Relaxed structures: Pnma NiGe(001) on Pm-3m NdCd(100)

5 cells of NiGe(001) on 6 of NdCd(100), with [120] along [012]; the film is strained by −0.2% and −3.5% in the plane and +2.6% along its normal. The learned potential PET-MAD placed the film on the substrate, for up to three pairs of terminations. DFT then relaxed up to 6 Å on each side of the interface, with the rest of the substrate held and the rest of the film rigid, and the same atoms of each slab alone.

The interface (24 Cd, 40 Ge, 24 Nd and 40 Ni atoms), relaxed in r2SCAN+rVV10:
128
Lattice="3.8227 7.6454 0 -7.6454 7.6454 0 0 0 40.32" pbc="T T F"
Cd -1.906 5.727 6.923
Cd 1.917 5.727 6.923
Cd -5.729 9.55 6.923
Cd -1.906 9.55 6.923
Cd 1.917 9.55 6.923
Cd -1.906 13.372 6.923
Nd 0.003 3.816 8.832
Nd -3.82 7.638 8.832
Nd 0.003 7.638 8.832
Nd -3.82 11.461 8.832
Nd 0.003 11.461 8.832
Nd -3.82 15.284 8.832
Cd -1.905 1.912 10.86
Cd -5.728 5.735 10.86
Cd -1.905 5.735 10.86
Cd 1.918 5.735 10.86
Cd -5.728 9.557 10.86
Cd -1.905 9.557 10.86
Nd 0 0 12.885
Nd -3.823 3.823 12.885
Nd 0 3.823 12.885
Nd -3.823 7.645 12.885
Nd 0 7.645 12.885
Nd -3.823 11.468 12.885
Cd -1.911 1.911 14.796
Cd -5.734 5.734 14.796
Cd -1.911 5.734 14.796
Cd 1.911 5.734 14.796
Cd -5.734 9.557 14.796
Cd -1.911 9.557 14.796
Nd -3.828 3.866 16.642
Nd -0.004 0.005 16.668
Nd -0.068 3.78 16.714
Nd -0.084 7.666 16.744
Nd -3.712 11.5 16.706
Nd -3.796 7.642 16.831
Cd 1.841 5.547 18.356
Cd -5.615 9.801 18.576
Cd -2.097 2.23 18.691
Cd -1.843 9.901 18.805
Cd -1.652 13.091 18.844
Cd -2.102 5.379 18.865
Nd -7.607 7.675 20.061
Nd 0.117 7.48 20.197
Nd -3.581 7.815 20.694
Nd -0.096 3.484 20.918
Nd -4.262 12.057 20.895
Ge -5.557 5.892 21.686
Nd -0.105 10.916 21.681
Ge -1.487 5.816 22.044
Ge -6.241 8.91 22.238
Ge 2.02 6.961 22.319
Ge -3.035 9.944 22.574
Ni -0.951 1.438 22.969
Ni -3.53 5.954 23.094
Ni -0.193 7.666 23.081
Ni -5.265 10.761 23.208
Ni 0.673 5.258 23.263
Ni -2.632 12.089 23.321
Ni -3.382 14.606 23.273
Ni -1.811 3.896 23.466
Ni -4.507 8.318 23.757
Ni -1.316 9.766 24.06
Ge -4.7 12.762 24.206
Ge 0.218 3.145 24.267
Ge -2.28 7.648 24.273
Ge 0.967 9.429 24.257
Ge -5.318 6.135 24.517
Ge -2.861 5.083 25.24
Ge 0.214 6.628 25.234
Ge 3.298 8.09 25.19
Ge -5.131 9.831 25.408
Ge -2.138 11.308 25.496
Ni -0.665 4.522 26.048
Ni -5.96 7.673 26.098
Ni -2.948 9.09 26.093
Ni 0.122 10.635 26.105
Ni 2.36 6.082 26.192
Ni 1.323 8.362 26.546
Ni 0.444 2.21 26.594
Ni -1.792 6.782 26.613
Ni -4.812 5.339 26.742
Ni -4.111 11.458 26.758
Ge -0.928 8.913 27.322
Ge -1.728 2.845 27.368
Ge 1.288 4.353 27.366
Ge -3.976 7.459 27.393
Ge -3.237 13.595 27.368
Ge -1.085 5.41 28.358
Ge 1.973 6.939 28.358
Ge -6.436 8.468 28.358
Ge -3.378 9.997 28.358
Ge -0.32 11.526 28.358
Ni -1.003 1.43 29.062
Ni -3.297 6.017 29.062
Ni -0.239 7.546 29.062
Ni -5.59 10.604 29.062
Ni -2.532 12.133 29.062
Ni -2.159 3.737 29.651
Ni 0.899 5.266 29.651
Ni -4.453 8.324 29.651
Ni -1.394 9.853 29.651
Ni -3.688 14.44 29.651
Ge 0.055 3.135 30.314
Ge -5.296 6.193 30.314
Ge -2.238 7.722 30.314
Ge 0.82 9.251 30.314
Ge -4.532 12.309 30.314
Ge -2.86 5.146 31.381
Ge 0.198 6.675 31.381
Ge 3.256 8.204 31.381
Ge -5.154 9.733 31.381
Ge -2.095 11.262 31.381
Ni -0.654 4.558 31.993
Ni 2.404 6.087 31.993
Ni -6.006 7.616 31.993
Ni -2.948 9.145 31.993
Ni 0.11 10.674 31.993
Ni 0.471 2.304 32.528
Ni -4.88 5.362 32.528
Ni -1.822 6.891 32.528
Ni 1.236 8.42 32.528
Ni -4.116 11.478 32.528
Ge -1.707 2.841 33.149
Ge 1.351 4.37 33.149
Ge -4.001 7.428 33.149
Ge -0.943 8.957 33.149
Ge -3.236 13.545 33.149

The strained slab of Pnma NiGe(001) alone (40 Ge and 40 Ni atoms), relaxed in r2SCAN+rVV10:
80
Lattice="3.8227 7.6454 0 -7.6454 7.6454 0 0 0 24" pbc="T T F"
Ge -4.267 4.302 6.568
Ge -6.537 8.948 6.572
Ge -1.034 5.263 6.721
Ge -3.294 9.905 6.69
Ge 1.996 6.992 6.814
Ni -1.058 1.464 7.391
Ni -3.084 6.137 7.422
Ni -2.647 12.066 7.401
Ni -0.342 7.445 7.453
Ni -5.348 10.789 7.451
Ni -1.173 10.062 7.8
Ni -3.43 14.703 7.814
Ni -2.393 3.675 7.864
Ni -4.676 8.335 7.865
Ni 0.892 5.337 8.038
Ge 0.053 3.217 8.429
Ge -2.326 8.036 8.447
Ge -5.222 6.154 8.508
Ge -4.506 12.638 8.522
Ge 0.794 9.169 8.592
Ge -0.552 0.617 9.562
Ge -2.86 5.192 9.574
Ge -5.176 9.813 9.587
Ge -2.08 11.278 9.568
Ge 0.138 6.746 9.67
Ni -0.662 4.565 10.264
Ni 2.383 6.151 10.344
Ni -5.99 7.657 10.262
Ni -2.987 9.188 10.338
Ni 0.131 10.708 10.291
Ni 0.478 2.304 10.876
Ni -4.862 5.359 10.859
Ni -1.857 6.885 10.905
Ni 1.28 8.441 10.891
Ni -4.075 11.503 10.86
Ge -1.722 2.933 11.592
Ge 1.322 4.434 11.573
Ge -4.054 7.503 11.596
Ge -0.966 9.026 11.572
Ge -3.245 13.638 11.58
Ge -1.093 5.476 12.568
Ge 1.965 7.005 12.568
Ge -6.445 8.534 12.568
Ge -3.387 10.063 12.568
Ge -0.329 11.592 12.568
Ni -1.012 1.496 13.272
Ni -3.305 6.083 13.272
Ni -0.247 7.612 13.272
Ni -5.599 10.67 13.272
Ni -2.541 12.199 13.272
Ni -2.167 3.803 13.86
Ni 0.891 5.332 13.86
Ni -4.461 8.39 13.86
Ni -1.403 9.919 13.86
Ni -3.696 14.506 13.86
Ge 0.047 3.201 14.523
Ge -5.305 6.259 14.523
Ge -2.247 7.788 14.523
Ge 0.811 9.317 14.523
Ge -4.54 12.375 14.523
Ge -0.575 0.625 15.59
Ge -2.868 5.212 15.59
Ge 0.19 6.741 15.59
Ge -5.162 9.799 15.59
Ge -2.104 11.328 15.59
Ni -0.663 4.624 16.203
Ni 2.395 6.153 16.203
Ni -6.015 7.682 16.203
Ni -2.957 9.211 16.203
Ni 0.102 10.74 16.203
Ni 0.463 2.37 16.738
Ni -4.889 5.428 16.738
Ni -1.831 6.957 16.738
Ni 1.227 8.486 16.738
Ni -4.124 11.544 16.738
Ge -1.716 2.907 17.358
Ge 1.343 4.436 17.358
Ge -4.009 7.494 17.358
Ge -0.951 9.023 17.358
Ge -3.245 13.611 17.358

The interface (24 Cd, 40 Ge, 24 Nd and 40 Ni atoms), relaxed in r2SCAN+rVV10:
128
Lattice="3.8227 7.6454 0 -7.6454 7.6454 0 0 0 40.32" pbc="T T F"
Nd -0.001 3.816 7.28
Nd -3.824 7.638 7.28
Nd -0.001 7.638 7.28
Nd -3.824 11.461 7.28
Nd -0.001 11.461 7.28
Nd -3.824 15.284 7.28
Cd -1.911 5.729 9.116
Cd 1.912 5.729 9.116
Cd -5.733 9.552 9.116
Cd -1.911 9.552 9.116
Cd 1.912 9.552 9.116
Cd -1.911 13.375 9.116
Nd -0.001 3.823 11.199
Nd -3.824 7.646 11.199
Nd -0.001 7.646 11.199
Nd 3.821 7.646 11.199
Nd -3.824 11.468 11.199
Nd -0.001 11.468 11.199
Cd -1.911 1.911 13.204
Cd -5.734 5.734 13.204
Cd -1.911 5.734 13.204
Cd 1.911 5.734 13.204
Cd -5.734 9.557 13.204
Cd -1.911 9.557 13.204
Nd 0 0 15.116
Nd -3.823 3.823 15.116
Nd 0 3.823 15.116
Nd -3.823 7.645 15.116
Nd 0 7.645 15.116
Nd -3.823 11.468 15.116
Cd 1.94 5.655 16.923
Cd -1.919 9.722 16.903
Cd -1.866 5.599 16.96
Cd -5.882 9.995 17.268
Cd -2.174 12.958 17.308
Cd -1.594 2.175 17.419
Nd -4.065 7.582 18.236
Nd -0.131 7.897 18.687
Nd 0.1 4.53 19.377
Nd -3.525 4.3 19.574
Nd 3.321 6.837 19.557
Nd -2.995 10.593 19.746
Cd -6.101 9.4 20.127
Cd -1.466 2.058 20.56
Cd -2.488 7.257 20.864
Cd -5.315 6.519 20.974
Cd -0.326 9.123 21.442
Cd -5.229 11.94 21.356
Ge 1.013 6.629 21.632
Ge -1.67 4.68 22.062
Ge -1.281 11.511 22.104
Ge -7.23 7.914 22.326
Ge -4.087 9.35 22.295
Ni -3.734 5.581 22.878
Ni 2.025 8.481 22.883
Ni -0.974 6.923 22.966
Ni -6.351 10.02 22.98
Ni -3.343 11.505 23.045
Ni 0.394 4.824 23.209
Ni -3.079 3.128 23.348
Ni 2.947 6.154 23.296
Ni -1.984 9.42 23.536
Ni -5.198 7.765 23.617
Ge -0.786 2.759 24.011
Ge -2.276 13.31 24.085
Ge -2.921 7.29 24.191
Ge 0.11 8.639 24.265
Ge -5.293 11.704 24.289
Ge -3.575 4.614 25.095
Ge -0.5 6.01 25.116
Ge 2.524 7.616 25.101
Ge -5.95 9.211 25.226
Ge -2.838 10.745 25.236
Ni -1.42 3.95 25.945
Ni 1.679 5.532 25.94
Ni -6.714 7.051 25.91
Ni -3.683 8.59 25.932
Ni -0.621 10.128 25.913
Ni -0.3 1.656 26.461
Ni -2.5 6.272 26.459
Ni 0.529 7.784 26.474
Ni -4.846 10.878 26.527
Ni -1.719 12.425 26.466
Ge 0.572 3.812 27.194
Ge -4.724 6.898 27.202
Ge -1.683 8.419 27.196
Ge 1.341 9.936 27.214
Ge -3.951 13.02 27.195
Ge -1.81 4.861 28.182
Ge 1.248 6.39 28.182
Ge -7.162 7.919 28.182
Ge -4.104 9.448 28.182
Ge -1.046 10.977 28.182
Ni -4.022 5.468 28.886
Ni -0.964 6.997 28.886
Ni 2.094 8.526 28.886
Ni -6.316 10.055 28.886
Ni -3.258 11.585 28.886
Ni -2.884 3.188 29.475
Ni 0.174 4.717 29.475
Ni -5.178 7.775 29.475
Ni -2.12 9.304 29.475
Ni -4.413 13.891 29.475
Ge -0.67 2.586 30.137
Ge -2.964 7.173 30.137
Ge 0.094 8.702 30.137
Ge -5.257 11.76 30.137
Ge -2.199 13.289 30.137
Ge -3.585 4.597 31.205
Ge -0.527 6.126 31.205
Ge 2.531 7.655 31.205
Ge -5.879 9.184 31.205
Ge -2.821 10.713 31.205
Ni -1.38 4.009 31.817
Ni 1.678 5.538 31.817
Ni -6.732 7.067 31.817
Ni -3.674 8.596 31.817
Ni -0.615 10.126 31.817
Ni -0.254 1.755 32.352
Ni -2.548 6.342 32.352
Ni 0.51 7.871 32.352
Ni -4.841 10.929 32.352
Ni -1.783 12.458 32.352
Ge 0.626 3.821 32.973
Ge -4.726 6.88 32.973
Ge -1.668 8.409 32.973
Ge 1.39 9.938 32.973
Ge -3.962 12.996 32.973
